Relaxed structures from a DFT study of these cases:
- solid Al(iPr-amd)2Cl; molecular crystal, 2 formula units per primitive cell, hypothetical packing copied from the Ga analogue
- gaseous Al(iPr-amd)2Cl; 2 formula units per primitive cell, hypothetical packing copied from the Ga analogue

They can include metastable forms, forms that only their symmetry keeps from distorting, and reference structures, such as a clean host or a free molecule. Many lattices were held, and may come from another functional.

The crystal (AlC16H34N4Cl), relaxed in rev-vdW-DF2 with the lattice free:
{"group": "C2/c", "cell": {"a": 11.461, "b": 12.674, "c": 13.852, "beta": 108.12}, "sites": [["Al", "4e", 0, 0.2554, 0.75], ["C", "8f", 0.0071, 0.242, 0.5091], ["C", "8f", 0.0693, 0.3282, 0.4645], ["C", "8f", 0.0855, 0.1419, 0.5324], ["C", "8f", 0.1254, 0.3311, 0.9078], ["C", "8f", 0.1734, 0.4989, 0.7351], ["C", "8f", 0.1922, 0.1603, 0.2639], ["C", "8f", 0.2061, 0.383, 0.0023], ["C", "8f", 0.2369, 0.4017, 0.7944], ["Cl", "4e", 0, 0.082, 0.75], ["H", "8f", 0.0135, 0.4007, 0.4483], ["H", "8f", 0.0382, 0.0786, 0.5599], ["H", "8f", 0.0793, 0.2211, 0.0507], ["H", "8f", 0.082, 0.3009, 0.3928], ["H", "8f", 0.1048, 0.1144, 0.4633], ["H", "8f", 0.1067, 0.4739, 0.6625], ["H", "8f", 0.1233, 0.4574, 0.2786], ["H", "8f", 0.1253, 0.109, 0.2835], ["H", "8f", 0.1427, 0.2274, 0.2187], ["H", "8f", 0.1604, 0.3481, 0.5173], ["H", "8f", 0.1737, 0.1566, 0.5917], ["H", "8f", 0.1782, 0.4661, 0.0044], ["H", "8f", 0.1966, 0.0702, 0.1339], ["H", "8f", 0.1968, 0.1172, 0.994], ["H", "8f", 0.1985, 0.3443, 0.071], ["H", "8f", 0.2415, 0.448, 0.2194], ["H", "8f", 0.2437, 0.3077, 0.6657], ["N", "8f", 0.0231, 0.2772, 0.9007], ["N", "8f", 0.1471, 0.333, 0.8177]]}

A free molecule (1 Al, 16 C, 1 Cl, 34 H and 4 N atoms), relaxed in rev-vdW-DF2:
56
pbc="F F F"
H -4.106 0.087 1.356
H -3.807 1.686 0.623
H -3.055 1.263 2.175
H 4.193 0.071 -1.059
H 3.981 -1.369 -0.026
H 3.889 0.258 0.682
H -0.307 2.948 -1.876
H -1.068 4.359 -1.094
H -2.079 3.052 -1.779
H 0.132 2.373 1.885
H 0.267 3.945 1.047
H 1.049 2.49 0.361
H -2.946 -1.533 2.754
H -1.78 -2.824 2.382
H -3.528 -3.169 2.345
H -2.637 -3.028 -1.313
H -3.236 -4.076 0.01
H -1.51 -3.642 -0.09
H 0.138 -3.257 1.296
H 1.458 -3.649 2.429
H 1.754 -3.644 0.665
H 1.228 0.106 2.772
H 1.109 -1.437 3.666
H -0.199 -0.941 2.551
H 1.06 0.155 -4.086
H 0.456 1.722 -3.518
H 1.912 1.662 -4.547
H 3.406 2.371 -1.179
H 3.369 2.88 -2.889
H 1.933 3.104 -1.857
H -1.974 2.875 0.695
H -3.836 -1.702 0.388
H 2.678 -1.593 1.714
H 3.137 0.428 -2.782
Cl -0.773 -1.408 -2.646
C -2.149 0.317 0.471
C 2.154 -0.308 -0.453
N -1.216 1.095 -0.108
N -1.865 -0.97 0.302
N 1.267 -1.002 0.283
N 1.541 0.38 -1.411
C -3.35 0.863 1.191
C 3.637 -0.341 -0.209
C -1.144 3.27 -1.241
C 0.162 2.859 0.898
C -2.764 -2.41 2.114
C -2.534 -3.269 -0.248
C 1.215 -3.142 1.482
C 0.891 -0.941 2.707
C 1.37 1.148 -3.738
C 2.774 2.429 -2.079
C -1.108 2.533 0.1
C -2.807 -2.043 0.623
C 1.588 -1.658 1.543
C 2.259 1.044 -2.499
Al -0.229 -0.418 -0.785

A free molecule (1 Al, 16 C, 1 Cl, 34 H and 4 N atoms), relaxed in rev-vdW-DF2:
56
pbc="F F F"
H -4.093 0.095 1.337
H -3.694 1.783 0.911
H -3.046 1.062 2.4
H 4.219 0.499 -0.751
H 4.097 -1.155 -0.091
H 3.849 0.245 0.972
H -1.604 4.536 -0.482
H -2.671 3.175 -0.93
H -1.036 3.275 -1.615
H 0.699 2.499 1.714
H 0.388 4.133 1.06
H 1.037 2.845 0.002
H -3.535 -3.264 2.046
H -2.998 -1.667 2.63
H -1.796 -2.904 2.195
H -2.479 -2.775 -1.538
H -3.139 -3.945 -0.353
H -1.413 -3.5 -0.318
H 0.169 -3.224 1.191
H 1.465 -3.671 2.332
H 1.798 -3.584 0.577
H 1.218 0.065 2.843
H 1.105 -1.516 3.668
H -0.193 -0.986 2.556
H 1.875 -0.36 -3.813
H 3.279 0.666 -4.244
H 3.423 -0.557 -2.954
H 1.091 3.048 -2.324
H 1.853 2.715 -3.899
H 0.432 1.764 -3.38
H -1.716 2.832 1.348
H -3.775 -1.62 0.221
H 2.702 -1.588 1.736
H 3.171 1.761 -2.003
Cl -0.799 -0.871 -2.71
C -2.082 0.384 0.605
C 2.203 -0.159 -0.346
N -1.117 1.211 0.165
N -1.808 -0.878 0.285
N 1.316 -0.931 0.308
N 1.59 0.58 -1.266
C -3.301 0.854 1.348
C 3.675 -0.139 -0.046
C -1.63 3.458 -0.708
C 0.347 3.057 0.832
C -2.773 -2.478 1.921
C -2.43 -3.116 -0.496
C 1.242 -3.12 1.405
C 0.895 -0.981 2.727
C 2.745 0.18 -3.412
C 1.357 2.25 -3.033
C -1.079 2.637 0.465
C -2.754 -1.976 0.469
C 1.615 -1.642 1.544
C 2.28 1.221 -2.383
Al -0.172 -0.222 -0.719
